Relaxed structures from a DFT study of Sn on As's site at the coherent twin boundary on (111) in InAs (F-43m)

They can include metastable forms and reference structures, such as a clean host or a free molecule. Learned potentials proposed many of the starting structures, and made any amorphous part.

A guest at one site (As119In120Sn, charge -1), relaxed in r2SCAN:
240
Lattice="12.9594 -7.4821 0 0 14.9643 0 0 0 35.287" pbc="T T T"
In 6.477 -3.74 -0.002
In 8.637 0.003 -0.002
In 10.804 3.742 -0.002
In 0 7.479 -0.002
In 4.321 7.479 -0.002
In 8.643 7.485 -0.002
As 6.474 -3.737 2.639
As 10.781 -3.729 2.609
As 0.002 0.002 2.624
As 4.318 0.002 2.624
As 8.634 0.004 2.639
As 2.161 3.739 2.624
As 10.806 3.745 2.639
As 6.5 3.753 2.609
As 0.001 7.476 2.639
As 4.32 7.476 2.639
As 8.646 7.486 2.639
As 2.161 11.201 2.609
In 8.637 -4.982 3.521
In 12.938 -4.975 3.486
In 6.472 -1.241 3.53
In 10.794 -1.246 3.521
In 4.343 2.508 3.486
In 8.644 2.5 3.521
In 2.161 6.226 3.53
In 6.487 6.236 3.521
In 10.809 6.241 3.53
In 0.004 9.971 3.521
In 4.318 9.971 3.521
In 2.161 13.692 3.486
As 12.947 -4.979 6.106
As 4.333 2.502 6.106
As 2.16 13.704 6.106
As 8.64 -4.982 6.16
As 6.468 -1.239 6.171
As 10.796 -1.248 6.161
As 8.64 2.5 6.16
As 2.161 6.222 6.171
As 6.485 6.234 6.16
As 10.813 6.243 6.171
As 0.004 9.975 6.16
As 4.317 9.975 6.161
In 2.16 1.249 6.971
In 10.8 1.248 7.043
In 6.48 8.73 7.043
In 10.81 -6.219 7.056
In 8.631 -2.487 7.052
In 12.953 -2.509 7.056
In 6.471 1.264 7.056
In 4.329 4.974 7.056
In 8.651 4.995 7.051
In 2.161 8.719 7.051
In 0.019 12.472 7.056
In 4.303 12.473 7.056
As 8.624 -2.485 9.705
As 12.92 -2.465 9.71
Sn 2.159 1.248 9.702
As 10.8 1.247 9.695
As 6.526 1.267 9.709
As 12.953 4.939 9.71
As 4.359 5.017 9.71
As 8.654 4.997 9.704
As 2.16 8.713 9.704
As 6.479 8.73 9.695
As 10.754 8.75 9.71
As 4.324 12.423 9.71
In 12.9 -4.954 10.614
In 6.458 -1.235 10.565
In 10.775 -1.229 10.578
In 4.378 2.527 10.611
In 8.668 2.505 10.578
In 12.955 2.464 10.579
In 2.16 6.212 10.565
In 10.819 6.248 10.564
In 6.503 6.254 10.578
In 4.323 9.947 10.579
In 8.611 9.988 10.579
In 2.157 13.65 10.613
As 8.633 -4.979 13.231
As 6.472 -1.242 13.219
As 10.789 -1.246 13.23
As 8.646 2.503 13.23
As 2.16 6.226 13.219
As 6.491 6.236 13.23
As 10.808 6.24 13.219
As 0.005 9.966 13.231
As 4.315 9.967 13.23
As 12.924 -4.967 13.267
As 4.355 2.515 13.265
As 2.16 13.677 13.266
In 10.78 -3.73 14.142
In 0.01 0.005 14.1
In 4.31 0.006 14.1
In 8.631 0.006 14.099
In 2.16 3.729 14.099
In 10.808 3.745 14.099
In 6.498 3.752 14.141
In -0.001 7.472 14.1
In 4.321 7.472 14.099
In 8.648 7.488 14.1
In 2.159 11.202 14.141
In 6.47 11.227 14.1
As 6.474 -3.739 16.753
As 10.784 -3.733 16.786
As -0.001 -0.001 16.756
As 4.32 -0.001 16.756
As 8.635 0.003 16.753
As 2.16 3.741 16.755
As 6.495 3.749 16.786
As 10.805 3.743 16.753
As -0.001 7.476 16.753
As 4.32 7.476 16.753
As 8.644 7.485 16.753
As 2.16 11.205 16.786
In 10.802 -6.235 17.637
In 4.317 -2.493 17.637
In 8.625 -2.486 17.646
In 2.159 1.247 17.632
In 6.477 1.247 17.637
In 10.799 1.246 17.626
In 0 4.985 17.637
In 4.319 4.985 17.637
In 8.654 4.996 17.645
In 2.159 8.712 17.646
In 6.479 8.728 17.626
In 0.002 12.471 17.637
As 10.799 -6.236 20.286
As 4.32 -2.495 20.286
As 8.633 -2.491 20.292
As 2.16 1.246 20.282
As 6.48 1.246 20.286
As 10.799 1.246 20.277
As 0 4.988 20.286
As 4.32 4.987 20.286
As 8.646 4.991 20.292
As 2.16 8.721 20.292
As 6.48 8.728 20.278
As -0.001 12.469 20.286
In 2.159 -1.248 21.161
In 6.475 -1.245 21.17
In 10.798 -1.247 21.16
In 0 2.493 21.161
In 4.319 2.493 21.161
In 8.641 2.493 21.16
In 2.16 6.229 21.17
In 6.48 6.235 21.16
In 10.803 6.236 21.17
In -0.001 9.974 21.16
In 4.32 9.974 21.16
In 8.638 9.975 21.16
As 8.639 -4.989 23.806
As 6.478 -1.247 23.814
As 10.799 -1.248 23.806
As -0.001 2.493 23.807
As 4.32 2.493 23.807
As 8.64 2.493 23.806
As 2.16 6.232 23.814
As 6.48 6.234 23.806
As 10.801 6.235 23.814
As 0 9.974 23.806
As 4.32 9.974 23.806
As 2.16 13.716 23.807
In 10.798 -3.742 24.692
In 0.001 0 24.694
In 4.317 0 24.694
In 8.64 0 24.693
In 12.958 -0.001 24.693
In 2.159 3.737 24.694
In 6.48 3.74 24.692
In 10.8 3.739 24.693
In 4.32 7.481 24.693
In 8.638 7.482 24.693
In 2.159 11.221 24.692
In 6.479 11.221 24.693
As 10.799 -3.741 27.346
As 0.002 0 27.347
As 4.318 0 27.347
As 8.64 0 27.346
As 2.16 3.738 27.346
As 6.481 3.741 27.346
As 10.8 3.74 27.346
As -0.001 7.481 27.346
As 4.321 7.481 27.346
As 8.64 7.482 27.346
As 2.16 11.221 27.346
As 6.479 11.222 27.347
In 8.639 -4.988 28.229
In 2.16 -1.249 28.228
In 6.479 -1.247 28.223
In 10.799 -1.247 28.228
In 0 2.494 28.228
In 4.321 2.494 28.228
In 8.641 2.494 28.228
In 2.16 6.233 28.223
In 6.481 6.235 28.229
In 10.801 6.235 28.223
In 0 9.975 28.229
In 4.32 9.974 28.229
As 8.638 -4.988 30.87
As 2.16 -1.248 30.869
As 6.477 -1.246 30.864
As 10.798 -1.247 30.87
As 0 2.494 30.869
As 4.321 2.494 30.869
As 8.642 2.494 30.87
As 2.16 6.231 30.864
As 6.482 6.236 30.87
As 10.803 6.236 30.864
As 0 9.973 30.87
As 4.32 9.973 30.87
In 8.635 -2.491 31.748
In 8.645 4.991 31.748
In 2.16 8.723 31.748
In 10.799 -6.235 31.75
In 4.321 -2.496 31.75
In 2.161 1.247 31.752
In 6.481 1.247 31.75
In 10.8 1.247 31.758
In 0 4.988 31.75
In 4.321 4.989 31.75
In 6.48 8.729 31.758
In 0 12.468 31.75
As 10.799 -6.233 34.39
As 8.629 -2.488 34.388
As 12.958 -2.494 34.39
As 2.16 1.247 34.392
As 6.481 1.249 34.39
As 10.8 1.247 34.401
As 4.322 4.988 34.39
As 8.651 4.994 34.388
As 2.16 8.716 34.388
As 6.48 8.729 34.401
As 0.001 12.468 34.39
As 4.319 12.468 34.39
In 10.789 -3.735 35.262
In 4.322 -0.001 35.275
In 2.161 3.743 35.275
In 6.491 3.747 35.262
In 2.161 11.211 35.262
In -0.001 14.963 35.275

A guest at one site (As119In120Sn, charge -1), relaxed in r2SCAN:
240
Lattice="12.9594 -7.4821 0 0 14.9643 0 0 0 35.287" pbc="T T T"
In 0.006 0.003 0
In 8.635 0.003 0
In 4.32 7.476 -0.001
As 6.477 -3.74 2.635
As 10.802 -3.739 2.634
As 0.005 0.003 2.642
As 4.32 -0.018 2.586
As 8.636 0.003 2.642
As 10.798 3.744 2.635
As 2.145 3.75 2.586
As 6.495 3.75 2.586
As 0 7.479 2.635
As 4.32 7.477 2.642
As 8.641 7.479 2.635
As 2.163 11.224 2.635
In 4.32 2.495 3.437
In 8.64 -4.988 3.508
In 2.171 -1.243 3.526
In 6.47 -1.242 3.526
In 10.797 -1.245 3.523
In 0.009 2.501 3.526
In 8.632 2.502 3.526
In 2.16 6.224 3.526
In 6.482 6.225 3.526
In 10.804 6.238 3.524
In 0 9.976 3.508
In 4.321 9.973 3.524
As 8.64 -4.986 6.15
As 0.001 9.976 6.149
As 12.914 -5 6.17
As 6.513 -1.278 6.17
As 10.811 -1.252 6.168
Sn 4.32 2.495 6.157
As 8.686 2.482 6.17
As 10.79 6.23 6.169
As 2.149 6.28 6.17
As 6.493 6.282 6.17
As 4.321 9.989 6.169
As 2.127 13.684 6.17
In 4.321 -2.475 7.041
In 8.659 -2.513 7.042
In 10.829 1.242 7.043
In 0.016 4.98 7.042
In 8.626 4.98 7.041
In 12.942 4.967 7.042
In 10.772 8.724 7.042
In 2.153 8.756 7.042
In 6.49 8.757 7.043
In 2.101 1.213 7.068
In 6.541 1.215 7.069
In 4.322 5.058 7.068
As 4.32 -2.484 9.706
As 8.644 -2.497 9.704
As 2.13 1.23 9.733
As 6.51 1.231 9.734
As 10.805 1.245 9.704
As 0.009 4.984 9.706
As 4.32 5.023 9.733
As 8.631 4.984 9.706
As 12.955 4.985 9.704
As 2.16 8.735 9.704
As 6.481 8.736 9.704
As 10.794 8.727 9.704
In 4.319 2.494 10.536
In 8.639 -4.988 10.584
In 12.951 -4.991 10.598
In 6.486 -1.252 10.598
In 10.806 -1.251 10.576
In 8.648 2.492 10.598
In 2.159 6.244 10.598
In 6.481 6.244 10.598
In 10.792 6.231 10.576
In 0 9.976 10.584
In 4.32 9.985 10.576
In 2.153 13.712 10.598
As 8.64 -4.987 13.234
As 12.952 -4.983 13.245
As 6.48 -1.255 13.245
As 10.799 -1.246 13.229
As 4.32 2.495 13.203
As 8.647 2.499 13.245
As 2.153 6.24 13.245
As 6.488 6.24 13.245
As 10.801 6.236 13.229
As 0 9.977 13.234
As 4.32 9.976 13.229
As 2.16 13.709 13.245
In 10.794 -3.736 14.116
In 0 0 14.108
In 4.32 0.008 14.102
In 8.639 0 14.108
In 12.953 0.002 14.116
In 2.166 3.737 14.102
In 6.473 3.737 14.102
In 10.804 3.746 14.116
In 4.32 7.482 14.108
In 8.646 7.485 14.116
In 2.161 11.217 14.116
In 6.478 11.217 14.116
As 10.797 -3.739 16.764
As 0 0 16.758
As 4.32 0.002 16.753
As 8.64 0 16.758
As 12.957 0.002 16.764
As 2.161 3.741 16.753
As 6.478 3.741 16.753
As 10.802 3.743 16.764
As 4.32 7.482 16.758
As 8.642 7.484 16.764
As 2.16 11.22 16.764
As 6.48 11.22 16.763
In 10.801 -6.234 17.64
In 4.319 -2.492 17.634
In 8.637 -2.492 17.639
In 2.16 1.247 17.634
In 6.479 1.248 17.634
In 10.797 1.248 17.639
In 0.001 4.987 17.634
In 4.319 4.987 17.634
In 8.638 4.987 17.634
In 2.16 8.727 17.64
In 6.479 8.727 17.64
In 0.001 12.472 17.64
As 10.8 -6.235 20.286
As 4.32 -2.493 20.281
As 8.639 -2.493 20.286
As 2.16 1.247 20.282
As 6.479 1.247 20.281
As 10.798 1.247 20.286
As 0 4.988 20.281
As 4.32 4.988 20.281
As 8.639 4.988 20.281
As 2.16 8.728 20.286
As 6.479 8.728 20.286
As 0 12.471 20.286
In 8.639 -4.988 21.163
In 2.161 -1.247 21.162
In 6.478 -1.247 21.162
In 10.8 -1.248 21.162
In 0.001 2.495 21.162
In 4.319 2.494 21.161
In 8.638 2.495 21.162
In 2.159 6.234 21.162
In 6.479 6.234 21.162
In 10.798 6.234 21.162
In -0.001 9.976 21.163
In 4.319 9.977 21.162
As 8.639 -4.988 23.806
As 2.161 -1.248 23.806
As 6.478 -1.248 23.805
As 10.8 -1.247 23.806
As 0 2.495 23.806
As 4.32 2.494 23.805
As 8.639 2.495 23.805
As 2.159 6.234 23.805
As 6.48 6.234 23.806
As 10.799 6.235 23.806
As 0 9.976 23.806
As 4.319 9.977 23.806
In 6.479 -3.742 24.693
In 10.798 -3.742 24.693
In 0 0 24.689
In 4.319 0 24.693
In 8.638 0 24.688
In 2.16 3.74 24.693
In 6.478 3.74 24.694
In 10.799 3.74 24.693
In -0.001 7.482 24.693
In 4.319 7.481 24.688
In 8.639 7.482 24.693
In 2.159 11.222 24.693
As 10.798 -3.741 27.345
As 0.003 0.002 27.339
As 4.32 0 27.345
As 8.637 0.002 27.339
As 2.16 3.741 27.345
As 6.48 3.741 27.345
As 10.801 3.742 27.345
As -0.001 7.483 27.345
As 4.32 7.478 27.339
As 8.641 7.483 27.345
As 2.16 11.222 27.345
As 6.48 11.222 27.345
In 8.64 -4.988 28.231
In 2.16 -1.248 28.225
In 6.481 -1.248 28.225
In 10.795 -1.244 28.222
In 0 2.494 28.225
In 4.32 2.494 28.229
In 8.641 2.494 28.225
In 2.16 6.236 28.225
In 6.48 6.236 28.225
In 10.805 6.238 28.222
In 0 9.976 28.231
In 4.32 9.971 28.222
As 8.64 -4.988 30.872
As 2.161 -1.248 30.864
As 6.479 -1.248 30.864
As 10.789 -1.241 30.86
As -0.001 2.495 30.864
As 4.32 2.494 30.869
As 8.64 2.495 30.864
As 2.159 6.235 30.864
As 6.481 6.235 30.864
As 10.81 6.241 30.86
As 0 9.976 30.872
As 4.32 9.964 30.86
In 12.95 -2.488 31.735
In 8.65 4.994 31.735
In 4.32 12.458 31.735
In 10.802 -6.233 31.756
In 8.637 -2.493 31.756
In 2.158 1.246 31.751
In 6.482 1.246 31.751
In 10.798 1.249 31.756
In 4.32 4.99 31.751
In 2.159 8.726 31.756
In 6.481 8.726 31.756
In 0.003 12.471 31.756
As 10.804 -6.232 34.397
As 8.635 -2.492 34.397
As 12.941 -2.483 34.368
As 2.162 1.248 34.388
As 6.478 1.248 34.388
As 10.795 1.25 34.397
As 4.32 4.986 34.388
As 8.659 4.999 34.368
As 2.159 8.724 34.397
As 6.481 8.724 34.397
As 4.32 12.448 34.368
As 0.005 12.472 34.397
In 2.138 3.754 35.25
In 10.797 -3.736 35.281
In 4.32 -0.026 35.25
In 12.955 0 35.281
In 10.803 3.746 35.281
In 6.503 3.754 35.25
In 8.646 7.482 35.281
In 2.163 11.219 35.281
In 6.477 11.219 35.281

A guest at one site (As119In120Sn, charge -1), relaxed in r2SCAN:
240
Lattice="12.9594 -7.4821 0 0 14.9643 0 0 0 35.287" pbc="T T T"
As 10.794 -3.737 2.629
As 0.002 0.001 2.633
As 4.32 0.002 2.632
As 8.638 0.001 2.633
As 12.954 0.003 2.629
As 2.162 3.74 2.632
As 6.478 3.74 2.632
As 10.805 3.745 2.629
As 4.32 7.481 2.633
As 8.646 7.485 2.629
As 2.161 11.217 2.629
As 6.48 11.217 2.629
In 8.64 -4.988 3.521
In 12.955 -4.982 3.508
In 6.478 -1.253 3.508
In 10.798 -1.245 3.52
In 4.32 2.494 3.529
In 8.645 2.5 3.508
In 2.154 6.237 3.508
In 6.487 6.237 3.508
In 10.802 6.237 3.52
In 0.001 9.977 3.521
In 4.32 9.974 3.52
In 2.163 13.711 3.509
As 12.95 -4.981 6.143
As 6.48 -1.259 6.143
As 8.651 2.501 6.143
As 2.15 6.241 6.143
As 6.491 6.241 6.143
As 2.161 13.706 6.143
As 8.64 -4.987 6.16
As 10.8 -1.246 6.16
As 4.321 2.495 6.164
As 10.801 6.236 6.16
As 0.001 9.976 6.16
As 4.321 9.976 6.16
In 2.142 1.237 7.021
In 6.5 1.236 7.021
In 4.321 5.011 7.021
In 10.801 -6.234 7.052
In 4.321 -2.493 7.054
In 8.64 -2.493 7.052
In 10.8 1.248 7.052
In 0.001 4.988 7.053
In 8.641 4.989 7.054
In 2.161 8.729 7.052
In 6.481 8.729 7.052
In 0.001 12.471 7.052
As 10.802 -6.235 9.701
As 4.32 -2.489 9.704
As 8.638 -2.492 9.701
As 2.146 1.238 9.653
As 6.495 1.239 9.653
As 10.798 1.248 9.701
As 0.005 4.986 9.703
As 4.32 5.005 9.653
As 8.635 4.986 9.704
As 2.161 8.727 9.701
As 6.48 8.727 9.701
As 0.002 12.472 9.701
In 4.32 2.494 10.511
In 8.64 -4.988 10.577
In 2.16 -1.236 10.591
In 6.48 -1.235 10.591
In 10.802 -1.249 10.583
In 0.01 2.488 10.591
In 8.63 2.488 10.591
In 2.17 6.229 10.592
In 6.469 6.23 10.591
In 10.797 6.233 10.583
In 0 9.976 10.578
In 4.32 9.979 10.583
As 8.64 -4.987 13.22
As 12.914 -4.975 13.235
As 6.49 -1.292 13.235
As 10.79 -1.241 13.227
Sn 4.321 2.494 13.232
As 8.685 2.507 13.235
As 10.811 6.241 13.227
As 2.127 6.265 13.236
As 6.515 6.267 13.235
As 0.001 9.975 13.22
As 4.32 9.964 13.227
As 2.15 13.671 13.235
In 10.773 -3.732 14.103
In 4.319 -0.069 14.134
In 0.015 0.008 14.095
In 8.625 0.008 14.096
In 12.94 0.017 14.102
In 10.827 3.749 14.102
In 2.099 3.773 14.134
In 6.541 3.776 14.134
In 4.32 7.465 14.095
In 8.661 7.501 14.102
In 2.155 11.195 14.103
In 6.485 11.196 14.102
As 0.007 0.003 16.749
As 8.634 0.003 16.75
As 4.32 7.475 16.75
As 10.795 -3.733 16.756
As 4.32 -0.042 16.79
As 12.95 0 16.756
As 10.805 3.749 16.756
As 2.125 3.761 16.79
As 6.516 3.761 16.789
As 8.65 7.482 16.756
As 2.165 11.214 16.756
As 6.476 11.214 16.756
In 10.806 -6.23 17.627
In 8.631 -2.492 17.627
In 2.17 1.252 17.625
In 6.47 1.252 17.624
In 10.794 1.252 17.627
In 4.32 4.976 17.624
In 2.158 8.72 17.627
In 6.482 8.72 17.627
In 0.008 12.472 17.627
In 12.941 -2.485 17.668
In 8.658 4.998 17.667
In 4.32 12.449 17.668
As 10.804 -6.233 20.28
As 8.635 -2.493 20.28
As 12.945 -2.486 20.312
As 2.16 1.246 20.281
As 6.48 1.246 20.28
As 10.796 1.249 20.28
As 4.32 4.988 20.28
As 8.655 4.996 20.312
As 2.159 8.723 20.281
As 6.481 8.723 20.28
As 0.005 12.471 20.28
As 4.32 12.452 20.312
In 8.639 -4.989 21.155
In 2.162 -1.246 21.163
In 6.478 -1.246 21.162
In 10.785 -1.24 21.172
In 0.003 2.494 21.162
In 4.32 2.493 21.157
In 8.637 2.494 21.162
In 2.161 6.231 21.163
In 6.479 6.232 21.162
In 10.813 6.242 21.172
In 0 9.975 21.155
In 4.32 9.959 21.172
As 8.64 -4.989 23.804
As 2.159 -1.248 23.811
As 6.48 -1.248 23.811
As 10.793 -1.244 23.818
As 0 2.493 23.811
As 4.32 2.493 23.807
As 8.64 2.493 23.811
As 2.16 6.234 23.811
As 6.479 6.234 23.811
As 10.806 6.238 23.818
As 0 9.975 23.805
As 4.32 9.968 23.818
In 10.798 -3.742 24.691
In 0.004 0.001 24.701
In 4.32 -0.001 24.692
In 8.635 0.001 24.701
In 2.16 3.74 24.692
In 6.479 3.74 24.692
In 10.8 3.74 24.691
In -0.001 7.482 24.691
In 4.319 7.476 24.701
In 8.64 7.482 24.691
In 2.159 11.221 24.691
In 6.48 11.221 24.691
As 6.48 -3.742 27.348
As 10.799 -3.742 27.348
As 4.32 0 27.348
As 2.16 3.74 27.348
As 6.48 3.74 27.348
As 10.8 3.74 27.348
As 0 7.482 27.348
As 8.64 7.482 27.348
As 2.16 11.222 27.348
As 0.002 0 27.355
As 8.638 0 27.355
As 4.32 7.48 27.355
In 8.64 -4.989 28.227
In 2.162 -1.248 28.228
In 6.479 -1.248 28.228
In 10.8 -1.248 28.227
In 0.001 2.496 28.228
In 4.32 2.494 28.227
In 8.64 2.495 28.228
In 2.159 6.234 28.228
In 6.482 6.234 28.228
In 10.8 6.234 28.227
In 0.001 9.976 28.228
In 4.32 9.976 28.227
As 8.64 -4.989 30.871
As 2.161 -1.248 30.872
As 6.478 -1.248 30.872
As 10.8 -1.248 30.871
As 0.001 2.495 30.872
As 4.32 2.494 30.871
As 8.639 2.495 30.872
As 2.159 6.234 30.872
As 6.481 6.234 30.872
As 10.799 6.235 30.871
As 0 9.976 30.871
As 4.32 9.976 30.871
In 10.801 -6.235 31.751
In 4.32 -2.495 31.754
In 8.639 -2.494 31.751
In 2.16 1.247 31.752
In 6.48 1.247 31.752
In 10.799 1.247 31.751
In 0 4.988 31.754
In 4.32 4.988 31.752
In 8.641 4.988 31.754
In 2.16 8.728 31.751
In 6.48 8.728 31.751
In 0.001 12.47 31.751
As 10.802 -6.234 34.393
As 4.32 -2.495 34.397
As 8.637 -2.493 34.393
As 2.16 1.247 34.395
As 6.48 1.247 34.395
As 10.798 1.249 34.393
As 0 4.988 34.397
As 4.32 4.988 34.395
As 8.64 4.988 34.397
As 2.16 8.727 34.393
As 6.48 8.727 34.393
As 0.002 12.471 34.393
In 10.797 -3.739 35.276
In 0.001 0 35.279
In 4.32 0.001 35.279
In 8.64 0 35.279
In 12.957 0.002 35.276
In 2.161 3.741 35.279
In 6.48 3.741 35.279
In 10.803 3.743 35.276
In 4.32 7.482 35.279
In 8.643 7.484 35.276
In 2.161 11.22 35.276
In 6.48 11.22 35.276

A guest at one site (As119In120Sn, charge -1), relaxed in r2SCAN:
240
Lattice="12.9594 -7.4821 0 0 14.9643 0 0 0 35.287" pbc="T T T"
In 10.799 -3.752 -0.001
In 4.312 0.007 0
In 2.162 3.731 -0.001
In 10.81 3.745 -0.001
In 8.649 7.489 0
In 2.151 11.228 -0.001
As 6.491 -3.747 2.638
As 10.79 -3.697 2.645
Sn 0 0.001 2.637
As 4.366 -0.012 2.645
As 8.641 -0.001 2.628
As 6.471 3.736 2.639
As 10.766 3.708 2.645
As 2.172 3.787 2.644
As 0.001 7.495 2.639
As 4.32 7.483 2.628
As 8.595 7.47 2.645
As 2.194 11.192 2.645
In 8.655 -4.995 3.507
In 2.221 -1.28 3.54
In 6.508 -1.255 3.512
In 10.796 -1.221 3.512
In 4.307 2.487 3.507
In 8.62 2.475 3.512
In 0.003 2.564 3.542
In 6.454 6.228 3.512
In 10.74 6.201 3.539
In 2.167 6.263 3.513
In 0.001 9.993 3.507
In 4.341 9.959 3.512
As 8.645 -4.99 6.161
As 2.196 -1.266 6.195
As 6.486 -1.255 6.164
As 10.805 -1.237 6.164
As 0.001 2.536 6.196
As 4.316 2.492 6.161
As 8.631 2.494 6.165
As 2.157 6.245 6.165
As 6.475 6.227 6.164
As 10.765 6.216 6.194
As 0.001 9.983 6.16
As 4.331 9.977 6.165
In 10.81 -6.24 7.034
In 8.65 -2.493 7.043
In 2.152 1.242 7.035
In 6.476 1.241 7.042
In 10.797 1.256 7.042
In 4.313 4.988 7.043
In 2.165 8.738 7.043
In 6.486 8.723 7.042
In 0.001 12.483 7.035
In 4.339 -2.503 7.08
In 0.001 5.01 7.081
In 8.623 4.979 7.08
As 10.801 -6.235 9.7
As 4.333 -2.5 9.734
As 8.645 -2.494 9.706
As 2.159 1.247 9.701
As 6.477 1.244 9.705
As 10.798 1.253 9.705
As 0.001 5.003 9.734
As 4.315 4.988 9.706
As 8.628 4.982 9.734
As 2.162 8.735 9.705
As 6.484 8.726 9.705
As 0.001 12.472 9.701
In 8.644 -4.99 10.58
In 2.161 -1.247 10.578
In 6.489 -1.247 10.591
In 10.796 -1.238 10.591
In 0 2.495 10.578
In 4.316 2.492 10.58
In 8.634 2.487 10.591
In 2.164 6.244 10.592
In 6.47 6.235 10.591
In 10.799 6.235 10.578
In 0 9.981 10.58
In 4.326 9.968 10.591
As 8.641 -4.988 13.229
As 2.16 -1.246 13.228
As 6.484 -1.245 13.238
As 10.797 -1.244 13.238
As 0.001 2.494 13.228
As 4.32 2.494 13.229
As 8.64 2.491 13.238
As 2.163 6.238 13.238
As 6.477 6.237 13.238
As 10.801 6.236 13.228
As 0.001 9.977 13.229
As 4.321 9.973 13.238
In 6.481 -3.741 14.109
In 10.801 -3.741 14.107
In 0 0 14.107
In 4.319 0 14.107
In 8.64 0 14.121
In 2.159 3.741 14.107
In 6.479 3.741 14.109
In 10.8 3.743 14.107
In 0 7.484 14.109
In 4.32 7.483 14.122
In 8.641 7.482 14.107
In 2.16 11.225 14.107
As 6.48 -3.741 16.756
As 10.8 -3.741 16.755
As 0 0 16.755
As 4.319 0 16.755
As 8.64 0 16.765
As 2.16 3.741 16.755
As 6.48 3.741 16.756
As 10.8 3.742 16.755
As 0 7.483 16.756
As 4.32 7.482 16.766
As 8.641 7.482 16.755
As 2.16 11.224 16.755
In 10.8 -6.235 17.635
In 4.32 -2.494 17.635
In 8.64 -2.496 17.637
In 2.16 1.247 17.635
In 6.477 1.248 17.637
In 10.801 1.249 17.637
In 0 4.988 17.635
In 4.319 4.986 17.637
In 8.64 4.988 17.635
In 2.158 8.731 17.637
In 6.482 8.73 17.637
In 0 12.471 17.635
As 10.8 -6.235 20.28
As 4.32 -2.494 20.28
As 8.64 -2.496 20.281
As 2.16 1.247 20.28
As 6.478 1.248 20.281
As 10.801 1.248 20.281
As 0 4.988 20.28
As 4.32 4.987 20.281
As 8.64 4.988 20.28
As 2.159 8.73 20.281
As 6.481 8.73 20.281
As 0 12.47 20.28
In 8.64 -4.989 21.164
In 2.16 -1.247 21.161
In 6.48 -1.247 21.16
In 10.799 -1.247 21.16
In 0 2.494 21.161
In 4.319 2.493 21.164
In 8.639 2.493 21.16
In 2.16 6.235 21.16
In 6.479 6.235 21.16
In 10.799 6.235 21.161
In 0 9.977 21.164
In 4.319 9.975 21.16
As 8.638 -4.988 23.805
As 2.16 -1.247 23.803
As 6.48 -1.246 23.801
As 10.797 -1.248 23.801
As 0 2.493 23.803
As 4.321 2.494 23.805
As 8.641 2.492 23.801
As 2.162 6.234 23.801
As 6.479 6.237 23.801
As 10.8 6.235 23.803
As 0 9.974 23.805
As 4.318 9.974 23.801
In 6.475 -3.739 24.687
In 10.799 -3.741 24.691
In 0 -0.001 24.694
In 4.32 -0.001 24.691
In 8.639 -0.001 24.695
In 2.159 3.741 24.691
In 6.483 3.743 24.687
In 10.798 3.74 24.691
In -0.001 7.477 24.688
In 4.319 7.482 24.695
In 8.638 7.481 24.691
In 2.16 11.222 24.691
As 6.47 -3.736 27.335
As 10.798 -3.742 27.339
As 0 0 27.343
As 4.32 0.001 27.34
As 8.64 0 27.346
As 2.162 3.74 27.34
As 6.49 3.747 27.335
As 10.801 3.74 27.339
As 0 7.47 27.335
As 4.32 7.482 27.346
As 8.639 7.483 27.339
As 2.159 11.222 27.339
In 8.63 -4.982 28.21
In 10.799 -1.25 28.231
In 2.162 -1.248 28.226
In 6.478 -1.245 28.231
In 0.001 2.496 28.226
In 4.331 2.5 28.211
In 8.643 2.495 28.231
In 2.161 6.232 28.231
In 6.482 6.237 28.231
In 10.798 6.234 28.226
In 0.001 9.964 28.21
In 4.317 9.977 28.23
As 8.621 -4.978 30.843
As 4.339 2.505 30.843
As 0 9.954 30.843
As 10.799 -1.253 30.87
As 2.158 -1.246 30.862
As 6.476 -1.244 30.87
As 0 2.491 30.862
As 8.644 2.496 30.87
As 2.161 6.23 30.87
As 6.484 6.238 30.871
As 10.802 6.236 30.862
As 4.315 9.978 30.87
In 10.777 -6.222 31.725
In 2.183 1.26 31.725
In 0 12.444 31.725
In 4.315 -2.491 31.759
In 8.635 -2.494 31.755
In 10.802 1.242 31.755
In 6.483 1.251 31.755
In 0 4.982 31.759
In 4.325 4.988 31.755
In 8.646 4.991 31.759
In 2.158 8.725 31.755
In 6.477 8.733 31.755
As 10.785 -6.227 34.348
As 2.175 1.256 34.348
As 0 12.453 34.348
As 4.315 -2.491 34.4
As 8.64 -2.496 34.395
As 6.478 1.248 34.395
As 10.802 1.248 34.395
As 0 4.983 34.4
As 4.321 4.986 34.395
As 8.645 4.991 34.401
As 2.158 8.73 34.395
As 6.482 8.731 34.395
In 0.001 0.001 35.202
In 6.476 -3.739 35.281
In 8.64 0 35.272
In 6.484 3.743 35.281
In 0.001 7.478 35.281
In 4.32 7.483 35.272
